Relaxed structures from a DFT study of these cases:
- tetrakis(dimethylamido)hafnium adsorbed on a full inhibitor layer of acetylacetone (enol) (bound by Hacac + OH* → C5H7O2* + H2O; 2.8 per nm²) on wurtzite CoO(0001) with 5.7 bridging OH per nm² (a model of cobalt's native oxide)
- the reaction O-H* + Hf(NMe2)4 → O-Hf(NMe2)3* + HNMe2 (Hf(NMe2)4 = tetrakis(dimethylamido)hafnium) at a full inhibitor layer of acetylacetone (enol) (bound by Hacac + OH* → C5H7O2* + H2O; 2.8 per nm²) on wurtzite CoO(0001) with 5.7 bridging OH per nm² (a model of cobalt's native oxide)
- the reaction [C5H7O2]* + Hf(NMe2)4 → NMe2* + [C5H7O2]Hf(NMe2)3* (Hf(NMe2)4 = tetrakis(dimethylamido)hafnium) at a full inhibitor layer of acetylacetone (enol) (bound by Hacac + OH* → C5H7O2* + H2O; 2.8 per nm²) on wurtzite CoO(0001) with 5.7 bridging OH per nm² (a model of cobalt's native oxide)
- tetrakis(dimethylamido)hafnium adsorbed on a full inhibitor layer of acetylacetone (enol) (bound by Hacac + OH* → C5H7O2* + H2O; 2.8 per nm²), less one molecule per cell, on wurtzite CoO(0001) with 5.7 bridging OH per nm² (a model of cobalt's native oxide)
- the reaction O-H* + Hf(NMe2)4 → O-Hf(NMe2)3* + HNMe2 (Hf(NMe2)4 = tetrakis(dimethylamido)hafnium) at a full inhibitor layer of acetylacetone (enol) (bound by Hacac + OH* → C5H7O2* + H2O; 2.8 per nm²), less one molecule per cell, on wurtzite CoO(0001) with 5.7 bridging OH per nm² (a model of cobalt's native oxide)
- the reaction [C5H7O2]* + Hf(NMe2)4 → NMe2* + [C5H7O2]Hf(NMe2)3* (Hf(NMe2)4 = tetrakis(dimethylamido)hafnium) at a full inhibitor layer of acetylacetone (enol) (bound by Hacac + OH* → C5H7O2* + H2O; 2.8 per nm²), less one molecule per cell, on wurtzite CoO(0001) with 5.7 bridging OH per nm² (a model of cobalt's native oxide)

They can include metastable forms and reference structures, such as a clean host or a free molecule. Learned potentials proposed many of the starting structures, and made any amorphous part.

A slab (C28Co48H64HfN4O60), relaxed in r2SCAN+rVV10 with the first 40 atoms held:
205
Lattice="12.7368 0 0 -6.3684 11.0304 0 0 0 30" pbc="T T F"
H 1.754 0.906 6
H 8.122 0.905 6.001
H 0.161 3.662 6
H 6.529 3.664 6.001
H -1.429 6.42 6.001
H 4.937 6.42 6
H -3.023 9.176 6.001
H 3.343 9.177 6.001
O 1.616 0.841 6.953
O 7.983 0.842 6.953
O 4.662 0.851 7.036
O 11.029 0.853 7.035
O 0.023 3.599 6.952
O 3.07 3.609 7.035
O 6.391 3.6 6.953
O 9.437 3.61 7.036
O -1.568 6.356 6.953
O 1.477 6.366 7.035
O 4.799 6.357 6.953
O 7.845 6.368 7.035
O -3.161 9.113 6.953
O -0.115 9.124 7.035
O 3.206 9.114 6.953
O 6.253 9.125 7.036
Co -0.131 1.685 7.573
Co 6.237 1.686 7.574
Co -1.722 4.443 7.574
Co 4.645 4.444 7.575
Co -3.314 7.199 7.574
Co 3.053 7.201 7.575
Co -4.906 9.958 7.574
Co 1.461 9.959 7.574
Co 3.227 1.888 7.74
Co 9.595 1.89 7.74
Co 1.635 4.645 7.739
Co 8.002 4.647 7.74
Co 0.044 7.403 7.741
Co 6.411 7.405 7.74
Co -1.549 10.16 7.74
Co 4.818 10.162 7.739
O -0.047 1.859 9.525
O -1.681 4.601 9.512
O 4.743 4.562 9.515
O 3.145 7.348 9.53
O -3.271 7.407 9.507
O 1.531 10.114 9.519
O -4.822 10.204 9.514
O 6.319 1.803 9.553
O 3.242 1.78 9.706
O 9.549 1.874 9.702
O 1.61 4.552 9.691
O 7.911 4.623 9.708
O 0.027 7.277 9.678
O 6.337 7.4 9.685
O -1.559 10.116 9.682
O 4.706 10.153 9.68
Co -1.683 6.449 10.109
Co -3.235 9.253 10.136
Co 7.927 0.911 10.206
Co 1.542 1.001 10.244
Co 6.299 3.635 10.225
Co -0.082 3.701 10.175
Co 4.724 6.392 10.151
Co 3.098 9.187 10.195
Co 6.345 9.282 10.247
Co 3.212 3.629 10.346
Co 7.937 6.487 10.33
Co 0.003 9.142 10.296
Co 11.148 0.966 10.375
Co 9.521 3.716 10.384
Co 1.628 6.389 10.362
Co 4.808 0.881 10.477
O -1.79 6.492 12.019
O 8.048 0.821 12.136
O -0.178 3.764 12.087
O 4.824 6.267 12.075
O 3.103 9.116 12.129
O -3.223 9.327 12.053
O 1.519 1.115 12.199
O 6.314 3.541 12.179
O 0.002 8.956 12.231
O 6.347 9.353 12.211
O 11.186 0.923 12.334
O 3.255 3.56 12.29
O 7.891 6.577 12.323
O 9.454 3.776 12.351
O 1.701 6.318 12.354
O 4.852 0.766 12.474
Co -4.776 10.271 12.629
Co 6.206 7.47 12.7
Co 1.565 4.406 12.84
Co 7.816 4.672 12.787
Co -0.056 7.095 12.777
Co 3.316 7.311 12.767
Co -3.219 7.535 12.787
Co 6.487 1.736 12.866
Co -1.662 4.748 12.879
Co 1.532 10.014 12.85
Co 9.521 1.812 13.011
Co -0.058 2.02 13.006
Co 4.812 4.51 13.006
Co 4.656 10.105 12.966
Co 3.191 1.744 13.087
Co -1.573 9.867 13.105
O 4.754 8.204 13.992
O -0.655 5.848 14.248
O 7.91 2.245 14.35
O 0.97 3.215 14.297
O 6.516 5.051 14.324
O -2.231 8.341 14.305
O 3.12 10.669 14.342
O -3.836 10.901 14.294
O 0.27 10.393 14.403
O 10.775 2.512 14.486
O 3.728 5.198 14.572
H 0.007 5.34 14.734
H -1.628 7.681 14.679
H 1.65 2.896 14.895
H 4.878 7.955 14.913
O 3.707 2.246 15.008
H 8.4 6.652 15.245
H 6.948 9.427 15.221
C 6.517 5.691 15.431
C -4.225 10.855 15.508
C 8.01 2.516 15.594
C 4.028 5.795 15.644
C 2.99 10.479 15.598
H 5.883 2.606 15.734
C 10.514 2.735 15.712
C 0.488 10.296 15.657
H -4.271 8.793 15.845
H 2.458 7.201 15.925
C -4.972 9.628 15.924
H 5.033 11.016 15.921
C 7.85 6.062 15.989
C 5.341 6.035 16.109
C 3.25 1.941 16.151
H 8.445 5.158 16.156
H -1.378 9.412 16.186
C 1.761 10.289 16.244
C 9.222 2.748 16.258
H -0.597 3.95 16.331
H 5.07 0.107 16.418
C 2.439 0.826 16.431
C 6.748 2.571 16.395
C 2.872 6.327 16.442
C 4.246 10.453 16.426
H -0.294 2.239 16.485
H 2.081 5.575 16.475
H 4.595 9.421 16.539
C -0.721 10.215 16.532
C -1.06 3.005 16.624
H -0.071 7.375 16.774
H 7.774 6.628 16.916
H -5.364 9.691 16.94
H 6.681 1.681 17.028
H 4.188 3.687 16.991
H -2.512 7.423 16.975
H 6.741 3.439 17.057
H 5.448 6.541 17.061
C 3.594 2.838 17.316
H 9.146 2.942 17.321
H 1.789 10.167 17.32
H 2.087 0.705 17.447
H 4.076 10.86 17.423
H 3.152 6.62 17.454
H -0.454 10.068 17.578
H -1.363 3.055 17.669
H 2.677 3.193 17.794
H 0.048 5.906 17.754
C -0.019 7.004 17.81
H -2.479 5.925 17.912
C -2.405 7.02 17.994
H 4.151 2.278 18.073
H 0.915 7.375 18.243
H -3.253 7.37 18.591
N -1.155 7.426 18.599
H -2.543 10.233 18.7
H 7.583 0.592 19.02
H 2.64 9.565 19.329
H -4.18 9.991 19.309
C -3.17 10.324 19.598
H 3.134 0.365 19.844
H 5.978 0.619 19.77
C 7.005 0.265 19.9
N 0.666 9.859 20.064
C 2.021 9.371 20.22
Hf -0.915 8.56 20.262
H 2.028 8.29 20.397
N -2.639 9.54 20.693
H 7.429 0.787 20.772
H -0.65 5.424 20.823
H 2.529 9.845 21.075
H -4.49 9.221 21.66
C -0.332 5.839 21.781
N -0.443 7.279 21.763
C -3.476 9.594 21.868
H 0.703 5.513 21.969
H -3.583 10.622 22.245
H -0.956 5.394 22.57
H -3.052 8.983 22.667
C -0.022 7.875 23.015
H -0.08 8.969 22.966
H 1.018 7.615 23.266
H -0.652 7.549 23.856

A slab (C28Co48H64HfN4O60), relaxed in r2SCAN+rVV10 with the first 40 atoms held:
205
Lattice="12.7368 0 0 -6.3684 11.0304 0 0 0 30" pbc="T T F"
H 1.754 0.906 6
H 8.122 0.905 6.001
H 0.161 3.662 6
H 6.529 3.664 6.001
H -1.429 6.42 6.001
H 4.937 6.42 6
H -3.023 9.176 6.001
H 3.343 9.177 6.001
O 1.616 0.841 6.953
O 7.983 0.842 6.953
O 4.662 0.851 7.036
O 11.029 0.853 7.035
O 0.023 3.599 6.952
O 3.07 3.609 7.035
O 6.391 3.6 6.953
O 9.437 3.61 7.036
O -1.568 6.356 6.953
O 1.477 6.366 7.035
O 4.799 6.357 6.953
O 7.845 6.368 7.035
O -3.161 9.113 6.953
O -0.115 9.124 7.035
O 3.206 9.114 6.953
O 6.253 9.125 7.036
Co -0.131 1.685 7.573
Co 6.237 1.686 7.574
Co -1.722 4.443 7.574
Co 4.645 4.444 7.575
Co -3.314 7.199 7.574
Co 3.053 7.201 7.575
Co -4.906 9.958 7.574
Co 1.461 9.959 7.574
Co 3.227 1.888 7.74
Co 9.595 1.89 7.74
Co 1.635 4.645 7.739
Co 8.002 4.647 7.74
Co 0.044 7.403 7.741
Co 6.411 7.405 7.74
Co -1.549 10.16 7.74
Co 4.818 10.162 7.739
O -0.048 1.859 9.524
O -1.678 4.602 9.511
O 4.746 4.559 9.517
O 3.149 7.341 9.53
O -3.268 7.409 9.507
O 1.531 10.11 9.519
O -4.824 10.209 9.516
O 6.316 1.81 9.554
O 3.236 1.78 9.708
O 9.545 1.872 9.699
O 1.613 4.551 9.692
O 7.91 4.621 9.709
O 0.033 7.275 9.679
O 6.338 7.398 9.684
O -1.557 10.118 9.683
O 4.706 10.144 9.678
Co -1.68 6.451 10.109
Co -3.235 9.256 10.132
Co 7.922 0.909 10.2
Co 6.3 3.637 10.242
Co -0.08 3.699 10.174
Co 4.729 6.387 10.157
Co 3.098 9.18 10.193
Co 6.348 9.279 10.248
Co 1.537 1.004 10.255
Co 7.939 6.486 10.326
Co 0.003 9.139 10.297
Co 11.146 0.96 10.359
Co 3.215 3.628 10.351
Co 9.523 3.716 10.376
Co 1.632 6.387 10.364
Co 4.806 0.884 10.474
O -1.788 6.494 12.018
O -3.226 9.333 12.049
O 8.038 0.813 12.129
O -0.177 3.751 12.085
O 4.835 6.265 12.081
O 3.099 9.105 12.128
O 1.506 1.136 12.213
O 6.321 3.551 12.203
O -0.005 8.949 12.233
O 6.348 9.355 12.213
O 11.178 0.906 12.314
O 3.269 3.567 12.296
O 9.466 3.767 12.343
O 7.898 6.579 12.317
O 1.706 6.312 12.359
O 4.851 0.773 12.47
Co -4.777 10.286 12.617
Co 6.217 7.472 12.706
Co 1.565 4.398 12.823
Co 7.838 4.674 12.795
Co -0.054 7.089 12.783
Co 3.321 7.303 12.771
Co -3.215 7.541 12.785
Co 1.526 10.005 12.846
Co 6.489 1.738 12.869
Co -1.657 4.746 12.868
Co 9.523 1.803 12.986
Co -0.09 2.016 13.034
Co 4.82 4.524 13.025
Co 4.65 10.096 12.96
Co 3.19 1.75 13.088
Co -1.578 9.874 13.102
O 4.757 8.196 13.992
O -0.654 5.832 14.244
O 7.947 2.241 14.342
O 0.974 3.247 14.304
O -2.235 8.347 14.306
O 3.105 10.647 14.338
O -3.829 10.905 14.283
O 6.616 5.056 14.364
O 0.256 10.41 14.391
O 10.823 2.463 14.455
O 3.84 5.192 14.64
H 0.002 5.302 14.716
H -1.631 7.69 14.684
H 1.656 2.933 14.903
H 4.897 7.96 14.914
O 3.733 2.233 15.005
H 6.899 9.481 15.163
H 8.534 6.654 15.287
C 6.639 5.699 15.466
C -4.253 10.876 15.487
C 8.067 2.467 15.593
C 0.468 10.284 15.645
C 2.97 10.42 15.587
C 10.58 2.614 15.696
C 4.153 5.812 15.696
H 5.94 2.494 15.763
H -4.352 8.813 15.827
H 2.428 7.045 15.886
C -5.037 9.665 15.887
H 5.04 10.852 15.883
C 7.986 6.047 16.019
C 3.262 1.936 16.143
H 8.572 5.131 16.15
C 5.468 6.061 16.148
H -1.412 9.431 16.168
C 1.739 10.227 16.231
C 9.292 2.645 16.252
H 5.048 0.124 16.355
C 2.411 0.846 16.41
H -0.22 2.016 16.366
C 6.815 2.525 16.411
H -0.51 3.733 16.444
C 4.224 10.364 16.416
C 2.996 6.337 16.501
C -0.752 10.234 16.509
C -0.979 2.76 16.614
H 4.511 9.323 16.597
H 2.322 5.508 16.73
H -5.454 9.737 16.891
H 6.788 3.437 17.012
H 4.207 3.671 16.996
H 7.927 6.586 16.964
H 6.788 1.68 17.105
H 0.23 6 17.077
H 5.58 6.581 17.091
C 3.649 2.798 17.321
H 9.232 2.788 17.324
H -1.519 6.176 17.258
H -0.463 7.597 17.323
H 1.766 10.068 17.301
H 2.038 0.738 17.421
H 3.299 6.829 17.424
H 4.079 10.84 17.387
C -0.548 6.545 17.626
H -0.521 10.125 17.57
H -1.266 2.676 17.661
H 2.756 3.108 17.869
H 4.265 2.222 18.017
H -2.804 8.101 18.123
H -3.16 9.83 18.064
C -3.071 8.966 18.736
H 3.15 8.985 18.847
H 0.378 4.438 19.001
H 8.246 0.127 19.147
N -0.402 6.401 19.062
H -1.374 4.53 19.214
H -4.069 8.778 19.163
C -0.425 5.021 19.481
H 2.537 7.551 19.686
C 2.619 8.64 19.748
N -2.087 9.193 19.77
N 1.309 9.243 19.874
H 3.901 0.233 20.03
C 1.389 10.681 20.013
H 6.758 0.088 20.1
Hf -0.389 8.127 20.132
H -0.297 4.948 20.563
H 3.26 8.879 20.611
C -2.434 10.323 20.604
H 1.964 10.973 20.905
H -3.421 10.194 21.074
H -1.704 10.452 21.411
H -2.367 6.978 21.937
N -0.374 7.635 22.101
H 1.564 8.24 22.613
C -1.581 7.09 22.691
H -1.403 6.098 23.134
C 0.672 7.821 23.081
H -1.977 7.738 23.487
H 0.951 6.87 23.559
H 0.36 8.506 23.884

A slab (C28Co48H64HfN4O60), relaxed in r2SCAN+rVV10 with the first 40 atoms held:
205
Lattice="12.7368 0 0 -6.3684 11.0304 0 0 0 30" pbc="T T F"
H 1.754 0.906 6
H 8.122 0.905 6.001
H 0.161 3.662 6
H 6.529 3.664 6.001
H -1.429 6.42 6.001
H 4.937 6.42 6
H -3.023 9.176 6.001
H 3.343 9.177 6.001
O 1.616 0.841 6.953
O 7.983 0.842 6.953
O 4.662 0.851 7.036
O 11.029 0.853 7.035
O 0.023 3.599 6.952
O 3.07 3.609 7.035
O 6.391 3.6 6.953
O 9.437 3.61 7.036
O -1.568 6.356 6.953
O 1.477 6.366 7.035
O 4.799 6.357 6.953
O 7.845 6.368 7.035
O -3.161 9.113 6.953
O -0.115 9.124 7.035
O 3.206 9.114 6.953
O 6.253 9.125 7.036
Co -0.131 1.685 7.573
Co 6.237 1.686 7.574
Co -1.722 4.443 7.574
Co 4.645 4.444 7.575
Co -3.314 7.199 7.574
Co 3.053 7.201 7.575
Co -4.906 9.958 7.574
Co 1.461 9.959 7.574
Co 3.227 1.888 7.74
Co 9.595 1.89 7.74
Co 1.635 4.645 7.739
Co 8.002 4.647 7.74
Co 0.044 7.403 7.741
Co 6.411 7.405 7.74
Co -1.549 10.16 7.74
Co 4.818 10.162 7.739
O -0.048 1.856 9.527
O -1.682 4.599 9.512
O 4.742 4.558 9.515
O 3.145 7.345 9.531
O -3.271 7.404 9.508
O 1.533 10.109 9.52
O -4.823 10.2 9.516
O 6.319 1.799 9.554
O 3.24 1.776 9.706
O 9.549 1.872 9.702
O 1.609 4.55 9.691
O 7.911 4.621 9.708
O 0.027 7.276 9.678
O 6.337 7.397 9.684
O -1.559 10.113 9.683
O 4.707 10.152 9.681
Co -1.683 6.447 10.109
Co -3.234 9.25 10.137
Co 7.928 0.906 10.207
Co 1.541 0.997 10.246
Co 6.299 3.632 10.223
Co -0.083 3.699 10.174
Co 4.725 6.389 10.152
Co 3.1 9.184 10.197
Co 6.345 9.278 10.249
Co 3.211 3.625 10.346
Co 7.936 6.485 10.33
Co 0.004 9.139 10.299
Co 11.147 0.964 10.378
Co 9.521 3.713 10.383
Co 1.628 6.387 10.362
Co 4.807 0.878 10.476
O -1.791 6.489 12.019
O 8.047 0.812 12.137
O -0.179 3.764 12.085
O 4.822 6.264 12.074
O 3.104 9.114 12.132
O -3.224 9.324 12.055
O 1.519 1.113 12.202
O 6.312 3.537 12.177
O 0.001 8.955 12.235
O 6.344 9.35 12.213
O 11.185 0.924 12.339
O 3.252 3.556 12.29
O 7.888 6.575 12.324
O 9.452 3.773 12.351
O 1.699 6.316 12.354
O 4.852 0.763 12.474
Co -4.778 10.268 12.629
Co 6.203 7.467 12.706
Co 1.564 4.406 12.842
Co 7.813 4.669 12.785
Co -0.057 7.092 12.779
Co 3.316 7.309 12.769
Co -3.221 7.531 12.789
Co 6.488 1.732 12.861
Co -1.665 4.745 12.878
Co 1.53 10.009 12.859
Co 9.518 1.81 13.013
Co -0.056 2.022 13.005
Co 4.809 4.506 13.004
Co 4.656 10.105 12.967
Co 3.192 1.739 13.087
Co -1.575 9.863 13.108
O 4.754 8.198 13.999
O 7.907 2.24 14.348
O 0.964 3.219 14.301
O 6.51 5.043 14.322
O -0.655 5.844 14.251
O -2.231 8.333 14.306
O 3.113 10.666 14.342
O -3.835 10.897 14.295
O 0.263 10.388 14.413
O 10.766 2.512 14.493
O 3.721 5.199 14.563
H 0.007 5.328 14.728
H -1.626 7.671 14.675
H 1.654 2.897 14.887
H 4.881 7.941 14.918
O 3.693 2.252 15.011
H 8.395 6.633 15.248
H 6.965 9.405 15.23
C 6.508 5.679 15.431
C -4.216 10.844 15.512
C 8.002 2.501 15.594
C 4.02 5.781 15.643
C 2.988 10.469 15.598
H 5.875 2.59 15.72
C 10.504 2.727 15.718
C 0.486 10.271 15.665
H -4.246 8.781 15.846
C -4.954 9.611 15.929
H 5.042 10.978 15.903
C 7.842 6.047 15.992
H 2.499 7.229 15.981
C 5.332 6.018 16.111
C 3.246 1.937 16.155
H 8.433 5.141 16.163
H -1.382 9.38 16.168
C 1.762 10.268 16.247
C 9.211 2.728 16.265
C 2.449 0.812 16.436
C 6.735 2.553 16.388
H -0.635 3.967 16.357
H 2.044 5.586 16.409
C 2.864 6.305 16.446
C 4.246 10.442 16.423
H 5.08 0.062 16.479
H -0.289 2.259 16.473
C -0.717 10.162 16.546
C -1.072 3.004 16.631
H 4.574 9.408 16.568
H -0.035 7.335 16.838
H 7.765 6.616 16.917
H -5.341 9.671 16.947
H 6.662 1.665 17.02
H 4.224 3.655 17.007
H -2.479 7.368 16.979
H 6.724 3.421 17.051
H 5.438 6.514 17.068
C 3.575 2.842 17.318
H 9.133 2.914 17.329
H 1.797 10.136 17.321
H 4.084 10.882 17.408
H 2.103 0.686 17.454
H 3.129 6.521 17.481
H -0.445 9.967 17.583
H -1.371 3.027 17.679
H 2.65 3.257 17.732
H 0.071 5.866 17.821
H -2.455 5.867 17.912
C -0.005 6.964 17.874
C -2.392 6.963 18
H 4.057 2.277 18.12
H 0.917 7.34 18.33
H -3.258 7.303 18.576
N -1.162 7.377 18.637
H -2.601 10.172 18.696
H 7.434 0.608 19.02
H -4.244 9.907 19.277
H 2.58 9.668 19.413
C -3.244 10.254 19.583
H 5.805 0.57 19.715
H 3.04 0.295 19.827
C 6.844 0.274 19.889
N 0.577 9.876 20.092
Hf -0.969 8.534 20.291
C 1.951 9.466 20.295
H 2.01 8.393 20.503
N -2.72 9.479 20.688
H 7.208 0.84 20.761
H -0.595 5.411 20.899
H 2.413 9.992 21.145
H -4.578 9.141 21.632
N -0.476 7.286 21.811
C -0.337 5.85 21.864
C -3.572 9.529 21.851
H 0.693 5.549 22.113
H -3.695 10.557 22.223
H -0.994 5.406 22.627
H -3.15 8.926 22.658
H -0.208 9.01 22.99
C -0.119 7.92 23.066
H 0.919 7.697 23.358
H -0.77 7.593 23.89

A slab (C20Co48H40O60), relaxed in r2SCAN+rVV10 with the first 40 atoms held:
168
Lattice="12.7368 0 0 -6.3684 11.0304 0 0 0 25" pbc="T T F"
H 1.754 0.906 6.001
H 8.122 0.905 6.001
H 0.161 3.662 6
H 6.529 3.664 6.001
H -1.429 6.42 6.001
H 4.937 6.42 6.001
H -3.023 9.176 6.001
H 3.343 9.177 6.001
O 1.616 0.841 6.953
O 7.983 0.842 6.953
O 4.662 0.851 7.036
O 11.029 0.853 7.035
O 0.023 3.599 6.952
O 3.07 3.609 7.035
O 6.391 3.6 6.953
O 9.437 3.61 7.036
O -1.568 6.356 6.953
O 1.477 6.366 7.035
O 4.799 6.357 6.953
O 7.845 6.368 7.035
O -3.161 9.113 6.953
O -0.115 9.124 7.035
O 3.206 9.114 6.953
O 6.253 9.125 7.036
Co -0.131 1.685 7.573
Co 6.237 1.686 7.574
Co -1.722 4.443 7.574
Co 4.645 4.444 7.574
Co -3.314 7.199 7.574
Co 3.053 7.201 7.574
Co -4.906 9.958 7.574
Co 1.461 9.959 7.574
Co 3.227 1.888 7.74
Co 9.595 1.89 7.74
Co 1.635 4.645 7.739
Co 8.002 4.647 7.74
Co 0.044 7.403 7.741
Co 6.411 7.405 7.739
Co -1.549 10.16 7.74
Co 4.818 10.162 7.739
O -0.043 1.861 9.524
O -1.681 4.601 9.511
O 4.742 4.562 9.516
O 3.146 7.349 9.531
O -3.272 7.406 9.508
O 1.531 10.113 9.52
O -4.822 10.204 9.514
O 6.319 1.802 9.556
O 3.245 1.779 9.707
O 9.549 1.875 9.702
O 1.612 4.553 9.691
O 7.91 4.624 9.707
O 0.028 7.28 9.679
O 6.337 7.397 9.684
O -1.559 10.115 9.684
O 4.707 10.153 9.68
Co -1.682 6.449 10.106
Co -3.235 9.251 10.136
Co 7.928 0.908 10.206
Co 1.545 0.999 10.243
Co 6.299 3.635 10.224
Co -0.08 3.702 10.173
Co 4.725 6.391 10.154
Co 3.098 9.187 10.198
Co 6.346 9.279 10.244
Co 3.212 3.628 10.349
Co 7.936 6.486 10.333
Co 0.004 9.143 10.302
Co 11.151 0.967 10.368
Co 9.52 3.718 10.382
Co 1.628 6.391 10.36
Co 4.809 0.878 10.479
O -1.791 6.49 12.015
O 8.05 0.812 12.138
O -0.181 3.764 12.084
O 4.82 6.266 12.077
O 3.1 9.117 12.132
O -3.228 9.323 12.053
O 1.523 1.111 12.198
O 6.309 3.542 12.179
O 0.004 8.964 12.239
O 6.344 9.345 12.207
O 11.192 0.927 12.327
O 3.254 3.557 12.292
O 9.447 3.78 12.347
O 7.885 6.57 12.327
O 1.697 6.32 12.352
O 4.859 0.756 12.483
Co -4.783 10.266 12.631
Co 6.204 7.466 12.716
Co 1.562 4.409 12.836
Co 7.808 4.667 12.8
Co -0.06 7.097 12.775
Co 3.314 7.312 12.769
Co -3.223 7.528 12.785
Co 6.49 1.734 12.853
Co -1.666 4.746 12.878
Co 1.532 10.015 12.873
Co 9.528 1.817 12.999
Co -0.05 2.022 13.001
Co 4.807 4.51 13.012
Co 4.658 10.107 12.952
Co 3.192 1.738 13.087
Co -1.577 9.858 13.106
O 4.755 8.199 13.998
O -0.652 5.839 14.242
O 7.909 2.248 14.332
O 0.976 3.215 14.298
O 6.492 5.052 14.336
O -2.229 8.332 14.296
O 3.138 10.682 14.332
O -3.84 10.897 14.289
O 10.768 2.536 14.475
O 0.302 10.346 14.467
O 3.701 5.214 14.565
H 0.009 5.322 14.718
H -1.628 7.672 14.674
H 1.689 2.905 14.862
H 4.871 7.96 14.923
O 3.672 2.255 15.012
H 7.035 9.346 15.244
H 8.388 6.596 15.302
C 6.485 5.67 15.457
C -4.163 10.802 15.52
C 8.007 2.467 15.586
C 3.049 10.477 15.588
H 5.879 2.415 15.729
C 10.506 2.724 15.706
C 3.992 5.786 15.652
C 0.557 10.213 15.711
H -4.153 8.738 15.817
H 5.13 10.929 15.8
C -4.874 9.552 15.931
C 7.821 6.011 16.036
H 2.432 7.198 15.955
C 5.305 6.013 16.129
C 3.278 1.904 16.166
H 8.395 5.094 16.198
C 9.216 2.696 16.256
H -1.236 9.2 16.256
C 1.845 10.246 16.266
H -0.277 2.269 16.442
C 6.743 2.477 16.388
H -0.649 3.974 16.373
H 2.028 5.559 16.448
C 4.328 10.473 16.382
C 2.538 0.746 16.458
C 2.827 6.304 16.452
H -1.27 10.915 16.533
C -1.071 2.997 16.622
H 4.619 9.445 16.621
C -0.627 10.034 16.612
H 6.675 3.388 16.988
H 4.222 3.647 17
H 7.749 6.571 16.967
H -5.24 9.589 16.957
H 6.738 1.632 17.081
H 5.407 6.498 17.092
C 3.602 2.816 17.325
H 9.139 2.852 17.325
H 1.914 10.11 17.338
H 4.206 11.009 17.325
H 2.248 0.582 17.489
H 3.094 6.564 17.476
H -1.368 2.987 17.67
H -0.343 9.883 17.652
H 2.673 3.206 17.752
H 4.113 2.266 18.119
